Relaxed surfaces of CsN6Zr2Sc2Lu (P-3m1)

Miller indices refer to the conventional cell with roughly a = 3.3 Å, c = 17.6 Å. A slab's termination, or an adsorbate's site, needn't be the most stable one. Unless it was free, the lattice is the bulk crystal's, which may come from another functional.

A (0001) slab (2 Cs, 2 Lu, 12 N, 4 Sc and 4 Zr atoms), relaxed in r2SCAN with the first 18 atoms held:
24
Lattice="3.295 0 0 0 5.707 0 0 0 33.9905" pbc="T T F"
Zr 1.647 0.951 11.631
Zr 0 3.805 11.631
N 0 0 13.072
N 1.647 2.854 13.072
Sc 0 1.902 14.335
Sc 1.647 4.756 14.335
N 1.647 0.951 15.624
N 0 3.805 15.624
Lu 0 0 16.995
Lu 1.647 2.854 16.995
N 0 1.902 18.366
N 1.647 4.756 18.366
Sc 1.647 0.951 19.655
Sc 0 3.805 19.655
N 0 0 20.918
N 1.647 2.854 20.918
Zr 0 1.902 22.359
Zr 1.647 4.756 22.359
Cs 0 0.046 8.462
N 0 1.883 10.695
N 1.647 4.773 10.66
N 1.647 0.971 23.296
N 0 3.787 23.331
Cs 1.647 2.807 25.529

A (0001) slab with H2O added as an adsorbate (4 Cs, 2 H, 4 Lu, 24 N, 1 O, 8 Sc and 8 Zr atoms), relaxed in r2SCAN with the first 42 atoms held:
51
Lattice="3.295 5.707 0 -3.295 5.707 0 0 0 33.9905" pbc="T T F"
Cs 0 0.046 7.212
Cs 0 5.753 7.212
N 0 1.883 9.445
N -1.647 4.773 9.41
N 1.647 4.773 9.41
N 0 7.59 9.445
Zr 0 3.805 10.381
Zr -1.647 6.658 10.381
Zr 1.647 6.658 10.381
Zr 0 9.512 10.381
N 0 0 11.822
N -1.647 2.854 11.822
N 1.647 2.854 11.822
N 0 5.707 11.822
Sc 0 1.902 13.085
Sc -1.647 4.756 13.085
Sc 1.647 4.756 13.085
Sc 0 7.609 13.085
N 0 3.805 14.374
N -1.647 6.658 14.374
N 1.647 6.658 14.374
N 0 9.512 14.374
Lu 0 0 15.745
Lu -1.647 2.854 15.745
Lu 1.647 2.854 15.745
Lu 0 5.707 15.745
N 0 1.902 17.116
N -1.647 4.756 17.116
N 1.647 4.756 17.116
N 0 7.609 17.116
Sc 0 3.805 18.405
Sc -1.647 6.658 18.405
Sc 1.647 6.658 18.405
Sc 0 9.512 18.405
N 0 0 19.668
N -1.647 2.854 19.668
N 1.647 2.854 19.668
N 0 5.707 19.668
Zr 0 1.902 21.109
Zr -1.647 4.756 21.109
Zr 1.647 4.756 21.109
Zr 0 7.609 21.109
N -1.634 6.66 22.04
N -0.015 3.797 22.059
N 1.662 6.65 22.109
N -0.013 9.51 22.053
H 2.839 6.419 23.569
H -2.298 6.487 23.589
O 0.246 0.722 24.286
Cs 1.329 8.567 24.382
Cs 1.313 4.315 24.482

A (0001) slab with H2O added as an adsorbate (4 Cs, 2 H, 4 Lu, 24 N, 1 O, 8 Sc and 8 Zr atoms), relaxed in r2SCAN with the first 42 atoms held:
51
Lattice="3.295 5.707 0 -3.295 5.707 0 0 0 33.9905" pbc="T T F"
Cs 0 0.046 7.212
Cs 0 5.753 7.212
N 0 1.883 9.445
N -1.647 4.773 9.41
N 1.647 4.773 9.41
N 0 7.59 9.445
Zr 0 3.805 10.381
Zr -1.647 6.658 10.381
Zr 1.647 6.658 10.381
Zr 0 9.512 10.381
N 0 0 11.822
N -1.647 2.854 11.822
N 1.647 2.854 11.822
N 0 5.707 11.822
Sc 0 1.902 13.085
Sc -1.647 4.756 13.085
Sc 1.647 4.756 13.085
Sc 0 7.609 13.085
N 0 3.805 14.374
N -1.647 6.658 14.374
N 1.647 6.658 14.374
N 0 9.512 14.374
Lu 0 0 15.745
Lu -1.647 2.854 15.745
Lu 1.647 2.854 15.745
Lu 0 5.707 15.745
N 0 1.902 17.116
N -1.647 4.756 17.116
N 1.647 4.756 17.116
N 0 7.609 17.116
Sc 0 3.805 18.405
Sc -1.647 6.658 18.405
Sc 1.647 6.658 18.405
Sc 0 9.512 18.405
N 0 0 19.668
N -1.647 2.854 19.668
N 1.647 2.854 19.668
N 0 5.707 19.668
Zr 0 1.902 21.109
Zr -1.647 4.756 21.109
Zr 1.647 4.756 21.109
Zr 0 7.609 21.109
N 0 9.502 22.049
N 0 3.796 22.065
N -1.654 6.663 22.074
N 1.654 6.663 22.074
H -2.561 6.192 23.603
H 2.561 6.192 23.603
O 0 0.428 24.292
Cs -1.652 3.146 24.373
Cs 1.652 3.146 24.373

A (0001) slab (4 Cs, 4 Lu, 24 N, 8 Sc and 8 Zr atoms), relaxed in r2SCAN with the first 42 atoms held:
48
Lattice="3.295 5.707 0 -3.295 5.707 0 0 0 33.9905" pbc="T T F"
Cs 0 0.046 7.212
Cs 0 5.753 7.212
N 0 1.883 9.445
N -1.647 4.773 9.41
N 1.647 4.773 9.41
N 0 7.59 9.445
Zr 0 3.805 10.381
Zr -1.647 6.658 10.381
Zr 1.647 6.658 10.381
Zr 0 9.512 10.381
N 0 0 11.822
N -1.647 2.854 11.822
N 1.647 2.854 11.822
N 0 5.707 11.822
Sc 0 1.902 13.085
Sc -1.647 4.756 13.085
Sc 1.647 4.756 13.085
Sc 0 7.609 13.085
N 0 3.805 14.374
N -1.647 6.658 14.374
N 1.647 6.658 14.374
N 0 9.512 14.374
Lu 0 0 15.745
Lu -1.647 2.854 15.745
Lu 1.647 2.854 15.745
Lu 0 5.707 15.745
N 0 1.902 17.116
N -1.647 4.756 17.116
N 1.647 4.756 17.116
N 0 7.609 17.116
Sc 0 3.805 18.405
Sc -1.647 6.658 18.405
Sc 1.647 6.658 18.405
Sc 0 9.512 18.405
N 0 0 19.668
N -1.647 2.854 19.668
N 1.647 2.854 19.668
N 0 5.707 19.668
Zr 0 1.902 21.109
Zr -1.647 4.756 21.109
Zr 1.647 4.756 21.109
Zr 0 7.609 21.109
N -1.648 6.658 22.004
N 0.001 3.805 22.082
N 1.646 6.656 22.081
N -0.002 9.513 22.079
Cs 1.639 8.555 24.287
Cs 1.64 4.749 24.375
